Relaxed surfaces of BeB2C3Mg2 (Amm2)

Miller indices refer to the conventional cell with roughly a = 3.6 Å, b = 8.5 Å, c = 4.9 Å. A slab's termination, or an adsorbate's site, needn't be the most stable one. Unless it was free, the lattice is the bulk crystal's, which may come from another functional.

A (120) slab (8 B, 4 Be, 12 C and 8 Mg atoms), relaxed in r2SCAN+rVV10:
32
Lattice="4.9136 0 0 2.4568 5.6058 0 0 0 24.534" pbc="T T F"
C 3.371 4.133 7.466
Mg 4.023 2.15 7.656
B 4.556 4.855 7.661
Be 0.132 0.001 8.02
C 3.242 0.068 8.163
Mg 1.633 3.446 8.576
C 0.854 1.366 8.958
B 2.458 1.167 9.055
C 3.318 2.086 10.021
B 4.898 2.308 9.991
Mg 4.116 0.004 10.413
Be 2.594 3.401 10.885
C 5.691 3.393 10.875
Mg 1.658 1.182 11.373
B 4.912 4.486 11.77
C 3.316 4.695 11.805
C 5.772 5.47 12.729
B 4.912 0.073 12.764
Mg 1.658 3.377 13.161
Be 2.594 1.158 13.649
C 0.777 1.166 13.659
Mg 4.116 4.555 14.121
B 4.898 2.251 14.543
C 3.318 2.473 14.513
B 2.458 3.392 15.479
C 5.768 3.193 15.576
Mg 1.633 1.113 15.958
C 3.242 4.491 16.371
Be 5.046 4.558 16.514
Mg 4.023 2.409 16.878
B 7.013 5.309 16.873
C 3.371 0.426 17.068

A (100) slab (12 B, 6 Be, 18 C and 12 Mg atoms), relaxed in r2SCAN+rVV10:
48
Lattice="4.9136 0 0 0 8.7164 0 0 0 24.8974" pbc="T T F"
Mg 1.682 2.845 7.331
Mg 1.682 5.872 7.331
Be 0.013 0 8.755
B 4.848 2.92 8.845
C 0.682 4.358 8.787
B 4.848 5.796 8.845
C 0.793 1.57 8.897
Be 2.592 4.358 8.91
C 0.793 7.146 8.897
B 2.44 1.373 8.975
C 3.252 2.767 8.96
C 3.252 5.949 8.96
B 2.44 7.344 8.975
C 3.134 0 9.149
Mg 4.129 1.413 10.648
Mg 4.129 7.303 10.648
Mg 1.65 2.901 10.661
Mg 1.65 5.815 10.661
C 0.778 4.358 12.335
C 0.862 1.586 12.443
B 0.012 2.949 12.416
Be 2.599 4.358 12.4
B 0.012 5.768 12.416
C 0.862 7.13 12.443
Be 0.142 0 12.497
B 2.469 1.41 12.482
C 3.319 2.772 12.454
C 3.319 5.945 12.454
B 2.469 7.307 12.482
C 3.234 0 12.562
Mg 4.106 1.457 14.237
Mg 1.672 2.945 14.25
Mg 1.672 5.771 14.25
Mg 4.106 7.259 14.237
C 0.677 4.358 15.749
C 0.795 1.591 15.937
B 4.896 2.986 15.922
B 4.896 5.731 15.922
C 0.795 7.126 15.937
Be 0.135 0 15.987
C 3.25 2.788 16.001
C 3.25 5.929 16.001
C 3.139 0 16.111
B 2.391 1.438 16.053
Be 2.47 4.358 16.143
B 2.391 7.278 16.053
Mg 4.139 1.513 17.566
Mg 4.139 7.203 17.566

A (111) slab (8 B, 4 Be, 12 C and 8 Mg atoms), relaxed in r2SCAN+rVV10 with the first 13 atoms held:
32
Lattice="5.003 0 0 2.4129 5.5455 0 0 0 24.3041" pbc="T T F"
Be 7.364 5.474 9.975
Mg 4.153 2.222 10.37
B 4.998 4.443 10.824
C 3.384 4.387 10.87
Mg 1.66 1.13 11.269
B 2.443 3.378 11.701
C 5.841 3.39 11.692
C 3.217 2.283 12.603
Be 4.951 2.17 12.696
Mg 4.153 4.463 13.091
B 2.585 1.139 13.545
C 0.971 1.084 13.591
Mg 1.66 3.371 13.991
C 5.614 3.585 7.52
Be 1.968 2.71 7.641
Mg 6.415 5.539 7.651
B 5.004 2.262 8.064
C 3.398 2.104 8.175
Mg 3.945 4.357 8.504
C 0.855 1.043 8.825
B 2.473 1.088 9.005
C 3.222 0.104 10.002
C 3.433 0.038 14.4
B 5.034 0.11 14.458
Be 4.931 4.464 15.437
C 3.213 4.672 15.538
Mg 1.783 1.215 15.798
B 2.569 3.421 16.34
C 6.005 3.34 16.354
Mg 4.151 0.115 16.709
B 4.785 2.677 16.726
C 3.443 2.196 16.841
